Relaxed structures from a DFT study of these cases:
- an O vacancy with added NH near the interface of amorphous SiO2 on amorphous InGaZnO4 (model 2)
- an O vacancy near the interface of amorphous SiO2 on amorphous InGaZnO4 (model 2)

They can include metastable forms and reference structures, such as a clean host or a free molecule. Learned potentials proposed many of the starting structures, and made any amorphous part.

A periodic cell (Ga20HIn20NO149Si35Zn20), relaxed in r2SCAN:
246
Lattice="11 0 0 0 11 0 0 0 26.7144" pbc="T T T"
In 8.381 5.75 0.084
In 10.983 9.018 0.074
O 3.518 9.059 0.139
Zn 9.006 1.137 0.233
O 6.965 1.421 0.17
O 7.235 3.922 0.539
Zn 10.704 3.495 0.622
O 6.706 6.894 0.734
O 6.791 9.464 0.911
Zn 5.878 0.143 1.006
O 9.73 10.531 1.003
Ga 2.531 10.511 1.105
Zn 2.664 7.566 1.24
O 9.728 7.8 1.31
Zn 2.325 2.549 1.709
O 3.954 6.244 1.695
O 4.205 0.041 1.816
O 9.522 2.385 1.795
O 1.435 9.165 1.819
O 0.993 4.07 2.022
O 9.063 5.309 2.091
O 1.594 0.843 2.153
Zn 10.703 6.524 2.337
In 8.48 9.22 2.273
Zn 10.537 0.72 2.456
In 7.883 3.418 2.595
In 5.721 6.66 2.584
O 1.476 6.818 2.942
O 3.506 3.319 2.952
In 2.834 5.242 3.192
O 6.584 1.996 3.388
O 7.461 7.631 3.462
Ga 4.537 10.251 3.488
O 6.744 5.064 3.638
Ga 1.593 8.568 3.645
O 8.92 10.815 3.553
O 3.497 8.75 3.719
O 6.343 10.176 3.735
In 0.064 3.607 3.815
Ga 8.489 5.972 3.832
Zn 4.785 2.386 3.993
Zn 1.893 0.785 4.213
O 0.172 1.637 4.29
Ga 7.338 0.646 4.443
O 9.14 4.05 4.407
O 4.425 6.259 4.419
O 10.064 6.714 4.425
O 3.814 0.625 4.504
O 0.881 9.996 4.62
O 1.544 4.632 5.097
Zn 6.862 8.679 5.112
Zn 10.064 0.093 5.164
Ga 5.727 5.154 5.317
Ga 3.691 7.718 5.455
O 4.569 3.643 5.581
O 1.759 7.765 5.556
O 8.609 1.345 5.666
O 5.002 9.023 5.948
In 0.214 6.326 6.143
O 6.623 6.735 6.146
O 8.295 9.538 6.101
O 6.163 0.872 6.195
Ga 2.777 3.644 6.167
O 2.421 1.824 6.417
In 9.052 3.246 6.431
O 7.042 4.234 6.388
In 4.246 0.075 6.53
Ga 1.05 9.47 6.472
O 10.973 10.983 6.935
O 3.953 6.698 7.039
Zn 6.161 2.622 7.06
O 9.532 5.301 7.119
Zn 7.868 0.38 7.313
Ga 7.732 5.79 7.323
O 2.653 9.86 7.273
Ga 0.874 1.485 7.438
O 10.893 3.035 7.458
Zn 5.547 7.787 7.489
O 10.823 8.319 7.453
Ga 8.993 8.809 7.602
O 2.828 4.184 7.921
O 8.034 2.28 8.127
O 1.01 6.109 8.217
Ga 2.908 6.036 8.371
O 8.162 7.356 8.388
O 4.337 0.606 8.605
O 5.333 2.95 8.742
Zn 3.25 2.465 8.813
Zn 0.013 4.487 8.77
O 8.34 10.112 8.783
O 5.39 8.789 9.041
O 7.131 5.19 9.083
O 1.572 1.452 9.155
In 3.491 9.724 9.199
Ga 0.601 7.837 9.251
Ga 5.459 4.584 9.418
O 2.542 7.744 9.543
Ga 8.478 2.759 9.83
O 4.226 5.831 9.767
Ga 8.667 6.191 9.875
O 0.505 9.617 10.006
Zn 9.787 10.537 10.018
O 9.419 4.417 10.172
O 9.779 1.497 10.312
O 10.268 7.124 10.277
In 5.182 1.35 10.449
In 6.922 8.93 10.409
Ga 0.529 1.99 10.553
O 3.824 2.967 10.724
O 0.91 3.821 10.781
O 7.186 2.316 11.106
Ga 3.662 7.144 11.127
O 3.483 10.676 11.073
O 7.823 7.087 11.254
O 6.1 10.695 11.337
O 8.684 9.724 11.515
Ga 2.587 3.95 11.628
In 1.54 10.154 11.749
H 4.956 4.534 11.787
O 5.278 7.942 11.813
Zn 10.479 4.693 11.993
O 0.931 1.15 12.112
O 2.817 5.755 12.082
In 9.624 7.974 12.335
O 2.683 8.326 12.274
In 7.719 0.506 12.355
N 5.444 4.735 12.651
In 4.358 9.682 12.795
Zn 6.809 3.414 12.903
O 10.761 6.335 12.896
In 6.654 6.471 12.904
Zn 1.51 6.97 13.194
O 0.262 9.152 13.27
O 2.547 3.501 13.387
O 6.295 1.694 13.527
O 8.172 4.777 13.509
O 10.352 3.441 13.64
O 9.064 0.687 13.815
O 2.443 10.511 13.806
In 1.006 2.134 13.928
O 8.104 7.71 13.916
In 3.812 5.102 14.067
O 5.502 10.408 14.307
Si 1.139 9.857 14.482
Si 9.192 4.1 14.598
O 5.345 6.611 14.56
Si 5.636 0.93 14.809
O 0.234 0.101 15.045
O 2.425 6.529 14.977
Si 9.588 0.024 15.157
O 4.225 1.637 15.214
O 8.22 3.059 15.402
O 9.072 9.535 15.442
Si 8.186 8.198 15.465
O 1.409 8.833 15.689
O 1.705 2.54 15.753
O 9.883 4.965 15.803
Si 5.348 7.475 15.921
O 4.037 8.426 15.909
O 6.629 1.095 16.096
Si 3.239 2.522 16.13
O 3.958 4.087 16.117
Si 2.556 7.754 16.052
O 6.682 8.353 16.068
O 9.252 0.891 16.469
Si 7.986 1.884 16.495
O 8.914 7.216 16.5
Si 9.436 5.83 17.105
O 5.155 6.336 17.078
Si 4.694 4.83 17.419
O 2.413 7.421 17.623
O 3.239 2.034 17.663
O 5.953 3.944 17.834
O 7.987 2.45 18.005
O 8.278 5.091 17.96
O 10.6 6.17 18.177
O 0.798 0.803 18.382
Si 7.412 3.858 18.526
O 3.664 4.827 18.643
Si 2.077 1.793 18.756
Si 2.55 7.893 19.166
O 9.911 9.788 19.238
O 1.43 3.185 19.268
O 2.964 9.441 19.384
Si 10.894 0.076 19.535
Si 10.867 6.539 19.738
O 1.142 7.519 19.848
O 2.951 1.066 19.919
O 3.667 7.056 19.965
O 7.352 3.859 20.137
Si 3.81 5.465 20.13
O 9.95 1.15 20.326
O 9.691 7.432 20.432
O 0.121 5.13 20.524
Si 2.589 10.595 20.472
Si 9.32 9.004 20.581
O 0.991 10.544 20.615
Si 1.28 3.994 20.66
O 5.259 5.259 20.744
O 7.727 9.071 20.945
O 2.662 4.768 21.022
Si 6.484 4.446 21.374
Si 9.422 0.603 21.769
O 1.035 2.869 21.799
O 9.851 9.992 21.816
O 7.799 0.553 21.885
O 3.236 10.447 21.919
Si 7.274 10.024 22.21
O 5.855 3.249 22.259
O 7.347 5.461 22.256
O 5.686 9.877 22.32
O 10.062 1.527 22.924
Si 4.412 10.593 22.992
Si 0.485 2.265 23.181
O 4.857 1.095 23.375
O 9.616 4.969 23.417
O 8.818 7.39 23.374
Si 8.259 5.867 23.522
Si 5.294 2.62 23.615
O 7.877 9.737 23.699
O 1.389 1.208 24.037
O 3.941 3.353 24.195
O 0.484 3.473 24.243
O 0.932 6.003 24.299
O 3.879 9.893 24.341
Si 8.881 8.658 24.381
Si 10.776 4.882 24.511
O 6.446 2.796 24.76
O 3.212 7.338 24.821
O 10.321 9.151 24.846
O 7.543 5.624 24.922
Si 2.05 6.368 25.409
Si 3.995 8.659 25.365
O 5.578 8.325 25.453
Si 1.194 1.259 25.66
Si 3.454 3.514 25.725
O 8.161 8.183 25.789
O 2.748 4.952 25.932
O 10.226 4.895 26.061
O 10.771 1.819 26.2
O 2.366 2.357 26.267
O 1.522 10.801 26.27
Si 6.355 2.881 26.38
Si 6.738 8.243 26.542
O 1.297 7.139 26.615
O 4.75 3.162 26.68

A periodic cell (Ga20HIn20NO149Si35Zn20), relaxed in r2SCAN:
246
Lattice="11 0 0 0 11 0 0 0 26.7144" pbc="T T T"
In 8.349 5.757 0.064
O 3.506 9.101 0.141
In 10.96 9.067 0.107
Zn 9 1.189 0.242
O 6.95 1.452 0.177
O 7.207 3.947 0.536
Zn 10.723 3.536 0.604
O 6.685 6.904 0.748
O 6.785 9.483 0.919
Zn 5.859 0.151 0.964
O 9.709 10.593 1.041
Ga 2.515 10.556 1.117
Zn 2.651 7.604 1.238
O 9.71 7.89 1.369
Zn 2.364 2.56 1.743
O 3.934 6.266 1.685
O 4.201 0.086 1.801
O 9.523 2.449 1.783
O 1.429 9.203 1.823
O 1.025 4.094 2.002
O 9.036 5.365 2.08
O 1.603 0.878 2.189
In 8.445 9.287 2.322
Zn 10.669 6.598 2.371
Zn 10.536 0.77 2.469
In 7.868 3.453 2.585
In 5.696 6.665 2.599
O 1.458 6.858 2.946
O 3.501 3.342 3.029
In 2.804 5.269 3.172
O 6.588 2.052 3.435
O 7.423 7.659 3.483
Ga 4.53 10.282 3.46
Ga 1.599 8.616 3.647
O 8.881 10.879 3.606
O 6.732 5.08 3.673
O 3.51 8.764 3.702
In 0.058 3.638 3.77
Ga 8.463 6.011 3.832
O 6.33 10.215 3.767
Zn 4.787 2.401 4.066
Zn 1.867 0.864 4.31
O 0.092 1.671 4.259
O 9.136 4.086 4.366
O 4.409 6.241 4.409
O 10.034 6.755 4.431
O 3.821 0.633 4.51
Ga 7.311 0.701 4.504
O 0.891 10.038 4.629
O 1.497 4.668 5.098
Zn 6.841 8.684 5.131
Zn 10.048 0.118 5.186
Ga 5.709 5.149 5.357
Ga 3.677 7.695 5.436
O 1.759 7.8 5.547
O 4.554 3.646 5.688
O 8.602 1.369 5.782
O 5.002 8.97 5.954
In 0.195 6.364 6.146
O 8.251 9.559 6.129
O 6.145 0.968 6.199
O 2.235 1.854 6.246
Ga 2.713 3.647 6.157
O 6.59 6.676 6.192
In 9.038 3.3 6.35
O 7.058 4.175 6.452
Ga 1.066 9.489 6.476
In 4.32 10.996 6.483
O 10.949 10.963 6.94
O 3.914 6.638 6.997
O 9.514 5.296 7.094
Zn 6.012 2.736 7.234
Zn 7.806 0.343 7.338
O 2.668 9.924 7.277
Ga 0.825 1.484 7.435
Ga 7.692 5.754 7.4
O 10.828 8.312 7.43
Zn 5.486 7.707 7.525
O 10.707 2.945 7.586
Ga 8.996 8.803 7.602
O 2.684 4.089 7.942
O 1.034 6.108 8.197
Ga 2.932 5.946 8.358
O 8.188 7.341 8.371
O 4.457 0.687 8.511
O 7.606 2.006 8.489
Zn 3.349 2.433 8.836
Zn 0.087 4.473 8.756
O 8.31 10.059 8.811
O 5.236 3.245 9.016
O 5.393 8.839 8.986
O 1.669 1.403 9.076
O 7.178 5.186 9.177
Ga 0.622 7.838 9.235
In 3.521 9.801 9.2
O 2.528 7.826 9.532
O 4.18 5.872 9.747
In 5.874 1.434 9.946
Ga 8.633 2.719 9.876
Ga 8.714 6.17 9.856
O 0.41 9.594 10.003
O 9.948 1.464 10.12
Ga 5.608 4.731 10.13
Zn 9.711 10.535 10.082
O 9.516 4.382 10.165
O 10.32 7.068 10.264
In 6.921 8.939 10.38
Ga 0.655 1.939 10.497
O 1.018 3.77 10.77
O 3.663 2.424 10.897
Ga 3.64 7.138 11.089
O 3.367 10.622 11.083
O 7.456 2.245 11.241
O 7.869 7.127 11.198
O 6.087 10.766 11.17
H 3.332 1.576 11.268
Ga 2.69 3.886 11.612
O 8.636 9.729 11.576
In 1.474 10.046 11.724
O 5.268 7.982 11.787
Zn 10.547 4.649 11.974
N 5.565 4.762 12.046
O 0.982 1.112 12.084
O 2.83 5.688 12.072
In 9.639 7.956 12.294
O 2.658 8.243 12.312
In 7.53 0.381 12.549
Zn 6.813 3.464 12.743
In 6.709 6.409 12.787
In 4.305 9.681 12.767
O 10.758 6.297 12.88
Zn 1.512 6.87 13.201
O 0.229 9.147 13.253
O 2.684 3.399 13.369
O 6.276 1.863 13.607
O 10.387 3.4 13.617
O 8.165 4.716 13.573
O 2.44 10.475 13.808
O 8.998 0.578 13.896
In 1.031 2.083 13.901
In 3.887 5.03 13.919
O 8.137 7.632 13.858
O 5.66 10.493 14.095
O 5.41 6.388 14.463
Si 1.134 9.809 14.466
Si 9.224 4.031 14.607
Si 5.649 0.97 14.798
O 2.45 6.39 14.949
O 0.229 0.035 15.07
O 4.18 1.49 15.243
Si 9.584 10.91 15.207
Si 8.193 8.091 15.411
O 8.348 2.959 15.469
O 9.133 9.389 15.463
O 1.416 8.72 15.612
O 1.709 2.519 15.72
O 4.063 8.316 15.674
O 9.944 4.917 15.79
Si 5.362 7.351 15.78
O 6.651 8.289 15.901
Si 2.586 7.662 15.96
O 6.624 1.058 16.102
Si 3.242 2.475 16.109
O 4.029 3.998 16.057
O 9.221 0.724 16.546
Si 8.012 1.788 16.529
O 8.786 7.073 16.492
O 5.168 6.278 16.983
Si 9.458 5.751 17.095
Si 4.732 4.768 17.361
O 2.521 7.435 17.553
O 3.226 2.031 17.655
O 6.005 3.928 17.822
O 7.966 2.335 18.046
O 8.388 4.95 18.001
O 10.614 6.203 18.136
O 0.795 0.801 18.367
Si 7.445 3.77 18.545
O 3.691 4.805 18.578
Si 2.07 1.791 18.75
Si 2.604 7.898 19.102
O 9.892 9.8 19.237
O 1.423 3.183 19.256
O 3.015 9.444 19.345
Si 10.899 0.069 19.522
Si 10.899 6.564 19.696
O 1.18 7.539 19.759
O 2.942 1.065 19.915
O 3.702 7.043 19.905
Si 3.843 5.453 20.063
O 7.363 3.791 20.156
O 9.987 1.156 20.333
O 9.739 7.449 20.428
Si 2.604 10.578 20.444
O 0.16 5.162 20.493
Si 1.301 4.011 20.639
Si 9.337 9.012 20.591
O 1.007 10.496 20.571
O 5.296 5.251 20.67
O 2.702 4.764 20.97
O 7.747 9.067 20.97
Si 6.491 4.44 21.358
Si 9.447 0.613 21.772
O 1.051 2.908 21.799
O 9.874 10.002 21.823
O 7.824 0.559 21.89
O 3.244 10.425 21.895
O 7.353 5.471 22.227
Si 7.29 10.036 22.221
O 5.824 3.285 22.267
O 5.7 9.907 22.325
O 10.08 1.552 22.921
Si 4.407 10.607 22.978
Si 0.498 2.3 23.179
O 4.819 1.123 23.347
O 9.612 4.983 23.404
O 8.813 7.4 23.383
Si 8.25 5.874 23.505
Si 5.259 2.642 23.613
O 7.878 9.748 23.716
O 1.397 1.244 24.043
O 3.912 3.376 24.201
O 0.49 3.51 24.241
O 0.916 6.044 24.299
O 3.882 9.916 24.335
Si 8.873 8.661 24.399
Si 10.769 4.914 24.502
O 6.409 2.801 24.762
O 3.199 7.37 24.832
O 7.521 5.619 24.898
O 10.305 9.165 24.875
Si 2.029 6.406 25.416
Si 3.986 8.69 25.371
O 5.569 8.351 25.468
Si 1.183 1.294 25.664
Si 3.428 3.548 25.731
O 8.149 8.167 25.802
O 2.723 4.985 25.934
O 10.209 4.928 26.049
O 10.756 1.857 26.188
O 2.35 2.388 26.282
O 1.499 10.838 26.285
Si 6.327 2.904 26.381
O 1.276 7.176 26.622
Si 6.727 8.254 26.56
O 4.726 3.196 26.688

A periodic cell (Ga20HIn20NO149Si35Zn20), relaxed in r2SCAN:
246
Lattice="11 0 0 0 11 0 0 0 26.7144" pbc="T T T"
In 8.411 5.776 0.094
In -0.001 9.023 0.067
Zn 9.033 1.147 0.238
O 6.994 1.439 0.161
O 3.53 9.039 0.158
O 7.256 3.942 0.537
Zn 10.734 3.504 0.616
O 6.718 6.899 0.742
O 6.806 9.477 0.905
Zn 5.908 0.167 1.005
O 9.751 10.533 0.994
Ga 2.55 10.507 1.112
Zn 2.665 7.55 1.243
O 9.734 7.795 1.291
Zn 2.361 2.534 1.727
O 3.962 6.227 1.683
O 4.233 0.038 1.8
O 9.546 2.398 1.791
O 1.442 9.164 1.815
O 1.028 4.06 2.015
O 9.087 5.315 2.095
O 1.629 0.835 2.162
In 8.494 9.219 2.267
Zn 10.708 6.55 2.358
Zn 10.569 0.714 2.452
In 7.898 3.424 2.586
In 5.723 6.649 2.586
O 1.49 6.822 2.941
O 3.542 3.313 2.962
In 2.841 5.229 3.182
O 6.604 1.986 3.356
O 7.472 7.63 3.452
Ga 4.564 10.25 3.469
O 8.94 10.809 3.539
O 6.754 5.056 3.634
Ga 1.626 8.578 3.64
O 3.533 8.743 3.702
O 6.367 10.178 3.75
In 0.061 3.598 3.791
Ga 8.493 5.973 3.834
Zn 4.82 2.381 4.018
Zn 1.918 0.821 4.27
O 0.162 1.629 4.252
Ga 7.362 0.656 4.43
O 9.148 4.06 4.401
O 4.439 6.245 4.407
O 10.067 6.731 4.423
O 3.86 0.615 4.493
O 0.916 10.005 4.617
O 1.543 4.63 5.072
Zn 6.886 8.672 5.11
Zn 10.084 0.083 5.153
Ga 5.731 5.133 5.32
Ga 3.719 7.706 5.445
O 1.792 7.77 5.541
O 8.631 1.337 5.648
O 4.569 3.633 5.594
O 5.029 9.006 5.955
Ga 2.765 3.607 6.128
In 0.249 6.323 6.115
O 6.648 6.726 6.111
O 8.311 9.566 6.091
O 6.175 0.953 6.221
O 2.36 1.791 6.279
In 9.038 3.236 6.412
O 7.048 4.218 6.388
In 4.303 0.066 6.513
Ga 1.089 9.472 6.462
O 10.982 10.961 6.932
O 3.975 6.663 7.016
O 9.561 5.296 7.111
Zn 6.144 2.683 7.237
Zn 7.854 0.382 7.288
Ga 7.747 5.791 7.297
O 2.689 9.88 7.26
Ga 0.889 1.473 7.413
O 10.884 3.007 7.428
O 10.868 8.312 7.437
Zn 5.566 7.737 7.481
Ga 9.047 8.835 7.571
O 2.795 4.105 7.889
O 8.033 2.264 8.125
O 1.065 6.088 8.176
Ga 2.967 5.944 8.346
O 8.211 7.39 8.336
O 4.425 0.614 8.588
Zn 0.001 4.496 8.675
O 8.357 10.114 8.78
Zn 3.335 2.497 8.861
O 5.389 3.064 8.965
O 7.204 5.234 9.034
O 5.415 8.734 9.038
O 1.669 1.418 9.086
Ga 0.656 7.806 9.216
In 3.54 9.713 9.17
O 2.564 7.751 9.544
Ga 8.599 2.683 9.803
O 4.17 5.767 9.779
Ga 8.712 6.168 9.798
Ga 5.665 4.65 9.871
O 0.478 9.555 10.039
Zn 9.814 10.555 10.013
O 9.954 1.485 10.158
O 9.477 4.37 10.154
O 10.332 7.043 10.228
In 7.013 8.94 10.304
In 5.299 1.364 10.409
Ga 0.682 1.961 10.512
O 3.687 2.643 10.845
O 1.006 3.788 10.83
O 7.367 2.125 11.096
Ga 3.695 7.081 11.112
O 3.472 10.575 11.058
O 7.884 7.119 11.163
O 6.081 10.629 11.308
O 8.723 9.725 11.523
Ga 2.677 3.874 11.663
In 1.558 10.087 11.735
N 5.902 4.712 11.76
O 5.301 7.883 11.846
Zn 10.537 4.642 11.931
O 0.91 1.078 12.096
H 4.937 4.683 12.071
O 3.033 5.64 12.229
In 9.66 7.927 12.228
O 2.703 8.237 12.282
In 7.639 0.384 12.435
Zn 6.948 3.374 12.693
In 4.401 9.649 12.743
O 10.782 6.281 12.845
In 6.694 6.416 12.772
Zn 1.452 7.048 13.175
O 0.306 9.037 13.31
O 2.582 3.399 13.441
O 6.226 1.807 13.504
O 8.149 4.715 13.54
O 10.378 3.426 13.63
O 8.161 7.577 13.82
O 2.44 10.48 13.798
O 8.986 0.696 13.862
In 0.967 2.05 13.904
O 5.604 10.45 14.2
In 3.419 5.069 14.301
O 5.248 6.214 14.416
Si 1.141 9.839 14.488
Si 9.214 4.066 14.597
Si 5.637 0.965 14.767
O 0.172 0.055 15.001
O 2.144 6.507 15.094
O 4.183 1.526 15.236
Si 9.529 10.96 15.157
Si 8.169 8.084 15.357
O 8.981 9.467 15.355
O 8.322 3.007 15.452
O 4.022 8.228 15.641
O 1.662 2.441 15.747
Si 5.293 7.223 15.715
O 9.901 4.975 15.778
O 6.604 8.127 15.8
O 1.437 8.918 15.773
O 6.616 1.121 16.066
Si 3.187 2.389 16.149
Si 2.516 7.764 16.072
O 3.886 3.971 16.168
O 9.204 0.763 16.513
Si 8.001 1.835 16.511
O 8.866 7.19 16.488
O 5.1 6.21 16.968
Si 9.42 5.808 17.087
Si 4.665 4.731 17.438
O 2.538 7.497 17.649
O 3.198 1.93 17.685
O 5.934 3.877 17.865
O 8.262 5.04 17.918
O 7.983 2.398 18.023
O 10.569 6.171 18.168
O 0.769 0.766 18.415
Si 7.415 3.813 18.529
O 3.647 4.814 18.662
Si 2.04 1.755 18.794
Si 2.579 7.904 19.216
O 1.415 3.171 19.262
O 9.883 9.759 19.264
O 2.998 9.441 19.471
Si 10.87 0.039 19.569
Si 10.861 6.535 19.728
O 1.135 7.519 19.807
O 2.907 1.068 19.982
O 3.657 7.028 20.021
O 7.377 3.855 20.139
Si 3.806 5.436 20.159
O 9.937 1.124 20.354
O 9.69 7.411 20.448
O 0.131 5.128 20.509
Si 2.57 10.592 20.54
Si 9.299 8.978 20.612
O 0.972 10.499 20.642
Si 1.268 3.974 20.662
O 5.267 5.226 20.737
O 2.661 4.724 21.04
O 7.706 9.044 20.969
Si 6.503 4.433 21.379
Si 9.404 0.582 21.797
O 0.997 2.846 21.788
O 9.831 9.97 21.842
O 7.781 0.534 21.896
O 3.203 10.469 21.991
Si 7.251 10.009 22.227
O 5.878 3.23 22.254
O 7.352 5.458 22.259
O 5.66 9.871 22.325
O 10.048 1.508 22.949
Si 4.411 10.601 23.033
Si 0.473 2.253 23.189
O 4.884 1.096 23.4
O 9.631 4.981 23.405
O 8.817 7.398 23.368
Si 8.269 5.87 23.525
Si 5.318 2.625 23.624
O 7.854 9.729 23.715
O 1.394 1.205 24.035
O 3.965 3.363 24.19
O 0.486 3.474 24.232
O 0.949 6.001 24.285
Si 8.879 8.659 24.386
O 3.896 9.908 24.387
Si 10.788 4.888 24.504
O 6.474 2.816 24.757
O 3.223 7.343 24.813
O 10.32 9.159 24.84
O 7.566 5.626 24.928
Si 2.062 6.369 25.401
Si 4.007 8.652 25.385
O 5.59 8.315 25.456
Si 1.219 1.258 25.662
Si 3.474 3.519 25.722
O 8.169 8.176 25.792
O 2.76 4.953 25.922
O 10.243 4.901 26.053
O 10.798 1.824 26.199
O 2.393 2.354 26.256
O 1.546 10.798 26.268
Si 6.382 2.9 26.379
O 1.305 7.142 26.602
Si 6.747 8.246 26.55
O 4.774 3.173 26.673

A periodic cell (Ga20HIn20NO149Si35Zn20, charge +1, net moment 1 μB), relaxed in r2SCAN:
246
Lattice="11 0 0 0 11 0 0 0 26.7144" pbc="T T T"
In 8.374 5.777 0.047
In 10.971 9.082 0.081
Zn 9.021 1.206 0.235
O 6.973 1.472 0.19
O 3.527 9.08 0.171
O 7.231 3.966 0.537
Zn 10.754 3.55 0.572
O 6.702 6.906 0.743
Zn 5.867 0.154 0.924
O 6.793 9.488 0.901
O 9.723 10.605 1.028
Ga 2.533 10.546 1.116
Zn 2.65 7.587 1.23
O 9.728 7.902 1.345
Zn 2.4 2.552 1.704
O 3.945 6.256 1.672
O 4.22 0.099 1.788
O 9.573 2.467 1.793
O 1.436 9.203 1.824
O 1.073 4.101 1.958
O 9.079 5.38 2.056
O 1.621 0.88 2.185
Zn 10.703 6.618 2.336
In 8.463 9.295 2.293
Zn 10.563 0.763 2.456
In 7.897 3.464 2.563
In 5.706 6.676 2.578
O 3.501 3.32 3.034
O 1.479 6.856 2.953
In 2.824 5.256 3.151
O 6.628 2.063 3.436
Ga 4.558 10.285 3.44
O 7.439 7.673 3.458
O 6.764 5.091 3.635
Ga 1.63 8.621 3.637
O 8.918 10.87 3.597
In 0.082 3.623 3.698
O 3.544 8.764 3.696
Ga 8.492 6.038 3.786
O 6.356 10.217 3.752
Zn 4.816 2.389 4.028
Zn 1.898 0.869 4.288
O 0.125 1.678 4.274
O 9.182 4.104 4.328
O 4.433 6.234 4.397
O 10.045 6.796 4.416
O 3.846 0.629 4.501
Ga 7.347 0.693 4.475
O 0.928 10.041 4.634
O 1.521 4.654 5.074
Zn 6.872 8.694 5.106
Zn 10.09 0.116 5.175
Ga 5.751 5.142 5.309
Ga 3.717 7.691 5.425
O 1.802 7.804 5.541
O 4.597 3.64 5.663
O 8.624 1.351 5.766
O 5.034 8.971 5.957
Ga 2.749 3.637 6.13
In 0.258 6.366 6.075
O 6.628 6.678 6.144
O 8.268 9.569 6.136
O 6.165 0.944 6.189
O 2.289 1.837 6.27
In 9.094 3.28 6.274
O 7.124 4.169 6.383
Ga 1.102 9.493 6.476
In 4.323 10.997 6.478
O 10.979 10.961 6.946
O 9.602 5.279 7.048
O 3.95 6.642 7.001
Zn 6.051 2.72 7.117
Zn 7.83 0.324 7.314
Ga 7.786 5.769 7.29
O 2.694 9.909 7.3
Ga 0.861 1.478 7.442
O 10.873 8.323 7.435
Zn 5.537 7.707 7.494
O 10.701 2.905 7.582
Ga 9.052 8.816 7.587
O 2.701 4.09 7.911
O 1.052 6.119 8.173
Ga 2.936 5.94 8.333
O 8.25 7.333 8.316
O 4.476 0.642 8.529
O 7.632 1.97 8.492
Zn 0.012 4.52 8.615
Zn 3.367 2.433 8.822
O 8.347 10.045 8.823
O 5.249 3.204 8.879
O 7.261 5.167 9.028
O 5.411 8.754 9.02
O 1.701 1.423 9.096
Ga 0.648 7.827 9.229
In 3.561 9.765 9.213
O 2.553 7.793 9.563
Ga 5.661 4.737 9.837
O 4.157 5.81 9.753
Ga 8.728 6.169 9.812
In 5.934 1.417 9.874
Ga 8.677 2.699 9.856
O 9.993 1.464 10.14
O 9.548 4.375 10.13
O 0.425 9.565 10.054
Zn 9.746 10.542 10.089
O 10.333 7.053 10.251
In 6.979 8.945 10.343
Ga 0.697 1.961 10.52
O 3.758 2.458 10.927
O 1.09 3.771 10.859
Ga 3.679 7.098 11.114
O 3.386 10.594 11.103
O 6.108 10.751 11.135
O 7.479 2.233 11.226
O 7.862 7.107 11.159
H 3.445 1.597 11.282
O 8.665 9.722 11.595
Ga 2.755 3.863 11.69
N 5.935 4.755 11.708
O 5.288 7.961 11.83
In 1.491 10.046 11.755
Zn 10.598 4.654 11.923
O 0.984 1.1 12.107
O 3.163 5.597 12.21
In 9.629 7.926 12.252
O 2.677 8.198 12.312
In 7.505 0.374 12.533
Zn 6.845 3.419 12.736
In 6.655 6.46 12.79
In 4.319 9.668 12.778
O 10.776 6.286 12.855
Zn 1.416 7.072 13.261
O 0.295 9.033 13.338
O 2.61 3.379 13.447
O 6.194 1.883 13.582
O 10.33 3.455 13.608
O 8.072 4.745 13.572
O 8.139 7.594 13.832
O 2.448 10.447 13.822
O 8.97 0.687 13.853
In 0.919 2.093 13.915
O 5.669 10.505 14.098
In 3.468 5.067 14.29
O 5.249 6.262 14.418
Si 1.135 9.842 14.517
Si 9.165 4.084 14.595
Si 5.622 0.987 14.801
O 0.169 0.072 14.991
O 2.174 6.503 15.098
Si 9.52 10.968 15.155
O 4.146 1.466 15.273
O 8.302 3 15.449
Si 8.16 8.099 15.372
O 8.993 9.469 15.361
O 1.645 2.464 15.743
Si 5.29 7.253 15.733
O 4.016 8.258 15.654
O 9.87 4.985 15.77
O 6.592 8.168 15.813
O 1.416 8.903 15.79
O 6.607 1.099 16.092
Si 2.516 7.765 16.09
Si 3.167 2.388 16.159
O 3.9 3.956 16.154
O 9.202 0.77 16.511
Si 7.993 1.835 16.521
O 8.844 7.194 16.497
O 5.091 6.212 16.958
Si 9.402 5.811 17.092
Si 4.658 4.731 17.437
O 3.165 1.941 17.695
O 2.541 7.499 17.662
O 5.924 3.878 17.871
O 8.246 5.041 17.918
O 7.976 2.4 18.029
O 10.553 6.176 18.169
O 0.739 0.772 18.421
Si 7.405 3.814 18.537
O 3.625 4.825 18.646
Si 2.006 1.763 18.805
Si 2.564 7.913 19.23
O 1.382 3.183 19.258
O 9.849 9.771 19.275
O 2.986 9.449 19.484
Si 10.842 0.045 19.579
Si 10.84 6.548 19.731
O 1.112 7.536 19.803
O 2.875 1.079 19.991
O 3.635 7.029 20.033
O 7.374 3.854 20.143
Si 3.788 5.437 20.15
O 9.918 1.133 20.37
O 0.116 5.145 20.514
O 9.667 7.421 20.451
Si 2.544 10.601 20.55
Si 9.273 8.987 20.624
O 0.947 10.496 20.644
Si 1.247 3.985 20.659
O 5.255 5.222 20.709
O 2.648 4.72 21.032
O 7.681 9.052 20.987
Si 6.495 4.454 21.369
Si 9.386 0.591 21.814
O 0.974 2.857 21.784
O 7.763 0.544 21.92
O 9.807 9.976 21.858
O 3.171 10.485 22.006
O 7.342 5.504 22.225
Si 7.225 10.02 22.24
O 5.877 3.265 22.268
O 5.633 9.895 22.332
O 10.033 1.519 22.964
Si 4.386 10.629 23.035
Si 0.455 2.272 23.187
O 4.852 1.129 23.393
O 9.613 4.993 23.383
O 8.831 7.413 23.377
Si 8.256 5.891 23.497
Si 5.298 2.652 23.623
O 7.815 9.727 23.734
O 1.385 1.231 24.037
O 3.95 3.4 24.192
O 0.479 3.502 24.225
O 0.927 6.04 24.279
Si 8.864 8.676 24.392
O 3.887 9.948 24.404
Si 10.773 4.916 24.478
O 6.445 2.823 24.771
O 3.198 7.381 24.83
O 7.531 5.63 24.89
O 10.287 9.214 24.861
Si 2.032 6.406 25.404
Si 3.995 8.685 25.391
O 5.575 8.334 25.464
Si 1.203 1.287 25.658
Si 3.451 3.557 25.718
O 8.164 8.159 25.8
O 2.728 4.985 25.923
O 10.221 4.935 26.028
O 10.783 1.858 26.192
O 2.38 2.381 26.26
O 1.518 10.832 26.284
Si 6.349 2.922 26.386
Si 6.738 8.251 26.55
O 1.274 7.175 26.61
O 4.744 3.211 26.687
